Relaxed surfaces of SeO2 (Pmc21)

Miller indices refer to the conventional cell with roughly a = 5.1 Å, b = 4.5 Å, c = 15.1 Å. A slab's termination, or an adsorbate's site, needn't be the most stable one. Unless it was free, the lattice is the bulk crystal's, which may come from another functional.

A (011) slab (48 O and 24 Se atoms), relaxed in r2SCAN+rVV10 with the first 32 atoms held:
72
Lattice="5.0807 0 0 0 15.2787 0 0 0 28.7939" pbc="T T F"
Se 2.54 4.544 11.016
Se 0 11.03 11.637
O 1.265 12.325 11.558
O 3.816 12.325 11.558
O 0 15.197 11.904
O 0 3.591 11.981
O 2.54 5.795 12.058
Se 0 6.933 12.647
O 2.54 1.639 12.981
Se 2.54 0.022 13.165
O 0 10.84 13.25
Se 0 2.842 13.421
O 1.271 7.909 13.471
O 3.81 7.909 13.471
O 1.265 3.868 14.215
O 3.816 3.868 14.215
O 2.54 12.705 14.425
O 1.271 15.249 14.446
O 3.81 15.249 14.446
Se 2.54 7.232 14.56
Se 2.54 11.084 14.583
Se 0 13.977 14.579
Se 2.54 3.221 15.313
O 0 6.437 15.544
O 2.54 8.466 15.622
Se 0 9.707 15.934
O 1.265 11.002 15.855
O 3.816 11.002 15.855
O 0 13.874 16.201
O 0 2.268 16.278
O 2.54 4.471 16.355
Se 0 5.61 16.944
O 0 8.461 6.917
O 0 4.969 7.64
O 2.54 2.746 8.386
Se 0 7.973 8.427
Se 2.54 1.183 8.767
Se 0 4.227 9.056
O 1.291 9.103 9.124
O 3.79 9.103 9.124
O 1.284 5.201 9.9
O 3.796 5.201 9.9
O 2.54 13.884 9.923
O 1.245 1.211 10.004
O 3.835 1.211 10.004
Se 2.54 8.554 10.282
Se 2.54 12.291 10.316
Se 0 15.206 10.299
O 0 7.793 11.254
O 2.54 9.879 11.255
O 2.54 0.411 17.332
O 0 9.471 17.521
Se 2.54 14.09 17.74
Se 0 1.569 17.751
O 1.25 6.541 17.82
O 3.831 6.541 17.82
O 1.237 2.637 18.526
O 3.844 2.637 18.526
O 2.54 11.567 18.786
Se 2.54 5.827 18.895
O 1.252 14.196 18.946
O 3.828 14.196 18.946
Se 2.54 9.96 19.078
Se 0 12.859 19.337
Se 2.54 2.06 19.664
O 2.54 6.96 20.027
O 1.259 9.915 20.298
O 3.822 9.915 20.298
Se 0 8.573 20.428
O 2.54 3.304 20.667
O 0 12.946 20.914
O 0 8.269 21.981

A (010) slab (48 O and 24 Se atoms), relaxed in r2SCAN+rVV10 with the first 36 atoms held:
72
Lattice="5.0807 0 0 0 14.6021 0 0 0 30.9648" pbc="T T F"
O 0 0.367 12.454
Se 2.54 8.138 12.84
O 2.54 2.328 12.977
Se 0 3.607 13.043
O 1.265 12.122 12.968
O 3.816 12.122 12.968
Se 0 10.908 13.425
O 1.265 4.821 13.5
O 3.816 4.821 13.5
O 2.54 9.629 13.492
Se 2.54 0.837 13.629
O 0 7.668 14.015
Se 2.54 4.526 14.74
O 1.271 1.164 14.868
O 3.81 1.164 14.868
O 0 11.2 15.022
O 2.54 6.028 15.368
Se 0 14.59 15.369
Se 0 7.289 15.596
O 2.54 13.329 15.597
O 0 3.899 15.943
O 1.271 8.465 16.097
O 3.81 8.465 16.097
Se 2.54 11.827 16.225
O 0 0.367 16.95
Se 2.54 8.138 17.336
O 2.54 2.328 17.473
Se 0 3.607 17.54
O 1.265 12.122 17.465
O 3.816 12.122 17.465
Se 0 10.908 17.921
O 1.265 4.821 17.996
O 3.816 4.821 17.996
O 2.54 9.629 17.988
Se 2.54 0.837 18.125
O 0 7.668 18.511
O 0 3.859 6.89
O 2.54 2.056 8.284
Se 0 3.745 8.473
O 1.266 4.981 8.95
O 3.814 4.981 8.95
Se 2.54 0.661 9.069
O 0 8.028 9.432
Se 2.54 4.654 10.15
O 1.251 1.023 10.279
O 3.829 1.023 10.279
O 2.54 6.096 10.904
Se 0 7.412 10.892
O 2.54 13.076 10.932
Se 0 14.499 10.908
O 0 3.845 11.448
O 1.265 8.534 11.662
O 3.816 8.534 11.662
Se 2.54 11.681 11.79
Se 2.54 4.38 19.175
O 1.265 1.233 19.303
O 3.816 1.233 19.303
O 0 11.146 19.517
O 2.54 5.775 20.033
Se 0 0.111 20.073
Se 0 7.198 20.057
O 2.54 13.397 20.061
O 1.251 8.324 20.686
O 3.829 8.324 20.686
Se 2.54 11.955 20.815
O 0 0.727 21.533
Se 2.54 7.962 21.895
O 1.266 12.282 22.015
O 3.814 12.282 22.015
Se 0 11.046 22.492
O 2.54 9.357 22.681
O 0 11.16 24.075

A (100) slab (48 O and 24 Se atoms), relaxed in r2SCAN+rVV10 with the first 32 atoms held:
72
Lattice="4.4963 0 0 0 14.6021 0 0 0 29.1421" pbc="T T F"
Se 4.383 0.012 12.031
O 4.036 3.402 12.031
Se 2.439 3.694 12.031
O 3.029 6.934 12.031
Se 0.113 7.313 12.031
O 0.46 10.703 12.031
Se 2.057 10.995 12.031
O 1.468 14.235 12.031
O 1.982 2.48 13.296
O 0.614 6.137 13.302
O 2.514 9.781 13.296
O 3.882 13.438 13.302
O 0.114 1.273 14.571
Se 0.743 2.775 14.571
O 2.505 4.973 14.571
Se 1.854 6.464 14.571
O 4.382 8.574 14.571
Se 3.754 10.076 14.571
O 1.991 12.274 14.571
Se 2.643 13.765 14.571
O 1.982 2.48 15.847
O 0.614 6.137 15.84
O 2.514 9.781 15.847
O 3.882 13.438 15.84
Se 4.383 0.012 17.111
O 4.036 3.402 17.111
Se 2.439 3.694 17.111
O 3.029 6.934 17.111
Se 0.113 7.313 17.111
O 0.46 10.703 17.111
Se 2.057 10.995 17.111
O 1.468 14.235 17.111
O 1.273 0.388 6.961
Se 4.324 0.875 7.445
O 4.33 3.815 7.507
Se 2.855 4.567 7.688
O 0.494 6.604 7.95
O 2.06 2.881 8.147
O 2.698 9.636 8.099
O 3.758 13.951 8.156
O 0.156 1.554 9.218
O 2.703 5.121 9.237
Se 1.196 7.299 9.215
Se 3.653 10.073 9.31
Se 0.88 3.15 9.397
O 2.04 12.355 9.35
Se 2.54 13.866 9.536
O 4.378 8.482 9.801
O 0.659 6.274 10.644
O 1.979 2.51 10.704
O 2.465 9.853 10.695
O 3.918 13.531 10.678
O 2.031 2.552 18.447
O 2.517 9.811 18.438
O 0.578 6.23 18.464
O 3.837 13.575 18.498
O 0.119 1.181 19.341
Se 1.956 6.565 19.606
Se 3.616 10.451 19.745
Se 0.843 2.772 19.832
O 2.456 5.054 19.792
O 4.34 8.855 19.924
O 1.793 12.422 19.905
Se 3.3 14.6 19.927
O 1.799 2.335 21.043
O 0.739 6.65 20.986
O 2.436 10.182 20.995
O 4.002 13.905 21.192
Se 1.641 11.868 21.454
O 0.167 11.116 21.635
Se 0.172 8.176 21.697
O 3.224 7.689 22.181

A (101) slab (48 O and 24 Se atoms), relaxed in r2SCAN+rVV10 with the first 26 atoms held:
72
Lattice="4.4963 0 0 0 15.4607 0 0 0 27.8813" pbc="T T F"
O 0.114 2.037 11.334
Se 0.113 8.577 11.749
O 3.029 8.219 11.873
Se 2.643 0.044 12.028
O 1.982 3.596 12.142
O 2.514 11.323 12.132
O 1.991 14.097 12.518
Se 2.439 5.159 12.938
O 4.036 4.883 13.034
Se 3.754 12.021 13.24
O 3.882 0.153 13.334
O 0.614 7.884 13.335
O 4.382 10.602 13.733
Se 4.383 1.681 14.148
O 1.468 1.323 14.272
Se 1.854 8.609 14.427
O 1.982 4.427 14.532
O 2.514 12.161 14.542
O 2.505 7.201 14.917
Se 2.057 13.724 15.337
O 0.46 13.448 15.433
Se 0.743 5.126 15.639
O 3.882 0.988 15.735
O 0.614 8.718 15.733
O 0.114 3.707 16.133
Se 0.113 10.246 16.547
O 2.898 10.408 6.903
O 2.991 7.38 7.112
O 2.324 1.744 7.34
Se 4.492 7.949 7.251
Se 2.075 14.704 7.66
O 1.882 13.124 7.912
Se 2.572 3.232 8.008
Se 3.732 10.801 8.221
O 3.769 14.85 8.166
O 0.631 6.68 8.323
O 4.169 3.254 8.427
O 4.431 9.157 8.66
O 1.43 15.378 9.374
Se 4.328 0.597 9.506
Se 1.891 7.041 9.617
O 2.494 10.655 9.553
O 1.975 2.692 9.771
O 2.4 5.537 9.895
O 0.467 11.855 10.646
Se 2.068 12.109 10.586
Se 0.807 3.48 10.793
O 3.891 14.907 10.755
O 0.576 7.077 10.855
O 3.013 9.92 16.532
O 1.969 5.233 16.935
O 2.477 13.119 16.937
Se 2.922 2.015 17.072
O 2.269 0.463 17.628
O 4.105 6.523 17.612
Se 2.516 6.826 17.661
Se 3.937 13.672 17.972
O 4.29 1.941 18.064
O 0.502 9.55 18.134
O 4.416 12.202 18.42
O 2.066 2.83 18.841
Se 0.502 3.503 19.117
O 2.109 6.185 19.31
O 2.804 14.015 19.313
Se 1.685 10.298 19.364
Se 2.227 0.273 19.529
O 2.557 8.721 19.534
O 0.688 15.381 19.794
O 0.198 3.074 20.623
Se 1.814 7.419 20.647
O 0.775 10.305 20.678
O 3.02 7.114 21.638

A (110) slab (64 O and 32 Se atoms), relaxed in r2SCAN+rVV10 with the first 36 atoms held:
96
Lattice="6.7846 0 0 0 14.6021 0 0 0 27.7539" pbc="T T F"
O 5.164 1.164 10.892
O 2.832 0.367 11.609
Se 6.199 4.526 11.637
O 1.192 4.821 11.554
Se 2.441 3.607 12.05
O 5.783 6.028 12.108
Se 2.188 10.908 12.336
O 5.631 13.329 12.279
O 0.28 1.164 12.575
Se 5.215 11.827 12.749
O 1.798 7.668 12.778
O 3.438 12.122 12.833
O 3.086 4.821 13.231
O 6.251 8.465 13.495
O 1.13 11.2 13.532
Se 4.479 8.138 13.581
O 4.388 2.328 13.684
Se 0.9 14.59 13.792
Se 0.75 7.289 13.962
O 4.047 9.629 14.07
Se 3.956 0.837 14.172
O 0.52 3.899 14.222
O 2.184 1.164 14.259
O 5.349 12.122 14.523
O 4.996 4.821 14.921
O 6.637 0.367 14.976
Se 3.219 4.526 15.004
O 1.37 8.465 15.179
Se 6.246 3.607 15.418
O 2.803 6.028 15.475
O 2.652 13.329 15.646
Se 5.993 10.908 15.703
O 5.602 7.668 16.145
Se 2.235 11.827 16.117
O 0.458 12.122 16.2
O 3.271 8.465 16.862
O 3.955 1.937 6.796
O 1.73 0.617 7.036
Se 3.494 0.52 7.395
O 0.01 3.717 7.569
Se 0.597 13.919 7.672
O 4.03 11.656 7.81
O 4.241 4.485 8.13
O 0.715 8.796 8.129
O 6.303 0.273 8.48
Se 5.732 3.37 8.699
Se 2.65 4.252 8.715
O 2.127 5.756 8.782
O 1.724 13.341 8.835
Se 4.704 10.719 8.941
O 3.315 1.042 9.148
O 6.46 11.894 9.091
O 5.1 7.642 9.496
Se 1.222 11.366 9.501
Se 0.863 8.295 9.646
O 2.72 8.541 9.811
O 6.066 4.741 9.868
O 0.631 2.293 10.331
O 4.102 11.247 10.391
Se 3.872 7.365 10.499
O 0.552 9.844 10.503
Se 3.901 14.551 10.457
Se 0.159 0.792 10.825
O 3.469 3.927 10.771
O 1.461 12.096 11.109
O 4.319 8.522 11.846
O 4.115 1.221 15.908
O 0.189 4.795 16.645
Se 1.491 8.093 16.929
O 4.966 11.228 16.983
Se 4.562 0.064 17.254
O 1.097 2.542 17.251
Se 4.534 7.25 17.297
O 4.332 3.946 17.362
O 1.019 9.594 17.423
O 5.714 1.24 17.943
O 2.369 12.042 17.886
Se 0.787 0.994 18.107
O 3.334 0.341 18.258
Se 0.428 4.065 18.253
O 5.119 8.343 18.606
O 1.974 4.593 18.663
Se 3.731 3.418 18.812
O 6.71 6.04 18.919
Se 5.784 11.553 19.038
O 6.308 13.057 18.972
Se 2.702 10.671 19.055
O 2.132 7.574 19.274
O 0.935 1.495 19.625
O 4.193 11.787 19.624
O 4.404 4.355 19.944
Se 1.052 6.618 20.082
O 1.639 11.018 20.185
Se 4.94 7.821 20.359
O 6.705 7.918 20.718
O 4.479 9.238 20.958

A (102) slab (48 O and 24 Se atoms), relaxed in r2SCAN+rVV10 with the first 28 atoms held:
72
Lattice="4.4963 0 0 0 17.7898 0 0 0 26.4185" pbc="T T F"
O 1.982 1.313 11.128
O 0.614 5.763 11.12
O 2.514 10.208 11.128
O 3.882 14.658 11.12
Se 2.439 3.032 11.472
Se 2.057 11.927 11.472
O 4.036 2.792 11.639
O 0.46 11.687 11.639
Se 1.854 6.757 11.976
Se 2.643 15.652 11.976
O 2.505 5.533 12.827
O 1.991 14.428 12.827
O 1.982 2.758 13.204
O 0.614 7.214 13.204
O 2.514 11.653 13.204
O 3.882 16.108 13.204
Se 4.383 0.01 13.576
Se 0.113 8.905 13.576
O 3.029 8.594 13.792
O 1.468 17.489 13.792
Se 0.743 3.729 14.082
Se 3.754 12.624 14.082
O 0.114 2.496 14.94
O 4.382 11.391 14.94
O 1.982 4.215 15.298
O 0.614 8.665 15.291
O 2.514 13.11 15.298
O 3.882 17.56 15.291
O 0.902 3.616 6.287
O 3.595 12.511 6.287
O 3.985 0.718 7.352
Se 2.421 1.112 7.35
O 0.511 9.613 7.352
Se 2.076 10.007 7.35
Se 1.792 4.199 7.494
Se 2.705 13.094 7.494
O 2.406 2.682 8.319
O 2.09 11.577 8.319
O 1.889 0.177 8.763
O 0.556 4.449 8.776
O 2.607 9.072 8.763
O 3.94 13.344 8.776
O 3.043 5.86 9.536
Se 0.143 6.133 9.46
O 1.453 14.754 9.536
Se 4.353 15.027 9.46
Se 0.679 0.951 9.958
Se 3.818 9.846 9.958
O 4.361 8.463 10.592
O 0.135 17.358 10.592
O 3.852 5.779 16.122
Se 2.241 5.944 16.072
O 0.645 14.674 16.122
Se 2.255 14.839 16.072
Se 2.723 0.742 16.462
Se 1.773 9.637 16.462
O 2.208 8.311 17.269
O 2.288 17.206 17.269
Se 0.308 2.951 17.482
Se 4.188 11.845 17.482
O 4.085 1.274 17.551
O 0.411 10.169 17.551
O 1.856 5.344 17.686
O 2.64 14.239 17.686
O 1.802 2.409 17.852
O 2.694 11.304 17.852
O 4.487 3.848 19.035
Se 0.428 5.633 18.953
O 0.009 12.743 19.035
Se 4.069 14.528 18.953
O 1.307 5.803 20.259
O 3.189 14.698 20.259

A (012) slab (48 O and 24 Se atoms), relaxed in r2SCAN+rVV10 with the first 29 atoms held:
72
Lattice="5.0807 0 0 0 17.149 0 0 0 26.3034" pbc="T T F"
O 0 5.436 10.779
Se 2.54 1.685 11.031
O 0 9.657 11.113
O 2.54 3.296 11.258
Se 2.54 14.396 11.347
O 2.54 7.55 11.406
O 2.54 16.005 11.6
O 2.54 11.601 11.696
Se 0 4.35 11.985
Se 0 0.049 12.068
O 1.271 1.313 12.258
O 3.81 1.313 12.258
Se 0 8.505 12.261
Se 0 12.724 12.31
O 1.265 13.998 12.558
O 3.816 13.998 12.558
O 1.265 5.145 13.011
O 3.816 5.145 13.011
O 1.271 9.244 13.304
O 3.81 9.244 13.304
O 0 16.692 13.613
O 0 12.136 13.823
Se 2.54 4.243 13.911
Se 2.54 8.315 14.188
O 0 3.079 14.607
O 0 7.299 14.942
O 2.54 5.192 15.234
Se 2.54 12.039 15.176
O 2.54 9.243 15.525
O 2.54 0.701 6.828
O 0 7.589 6.86
Se 2.54 16.218 6.913
Se 2.54 3.633 7.011
O 2.54 5.226 7.208
O 0 11.929 7.295
Se 0 1.886 8.013
Se 0 14.508 8.09
O 1.248 15.967 8.072
O 3.833 15.967 8.072
O 1.255 3.184 8.177
O 3.826 3.184 8.177
Se 0 6.655 8.16
Se 0 10.769 8.436
O 1.288 7.478 9.137
O 3.792 7.478 9.137
O 1.317 11.456 9.417
O 3.764 11.456 9.417
O 0 1.356 9.523
O 0 14.253 9.666
Se 2.54 6.591 10.104
Se 2.54 10.565 10.466
O 2.54 0.913 15.147
Se 2.54 16.417 15.131
O 2.54 13.67 15.279
Se 0 2.013 15.844
Se 0 6.187 16.155
Se 0 10.405 16.272
Se 0 14.795 16.305
O 1.254 16.18 16.323
O 3.826 16.18 16.323
O 1.26 11.741 16.373
O 3.821 11.741 16.373
O 1.245 2.814 16.863
O 3.836 2.814 16.863
O 1.262 6.878 17.184
O 3.819 6.878 17.184
Se 2.54 1.939 17.813
O 0 9.85 17.759
O 0 14.404 17.836
Se 2.54 5.856 18.047
O 2.54 2.839 19.127
O 2.54 6.504 19.489
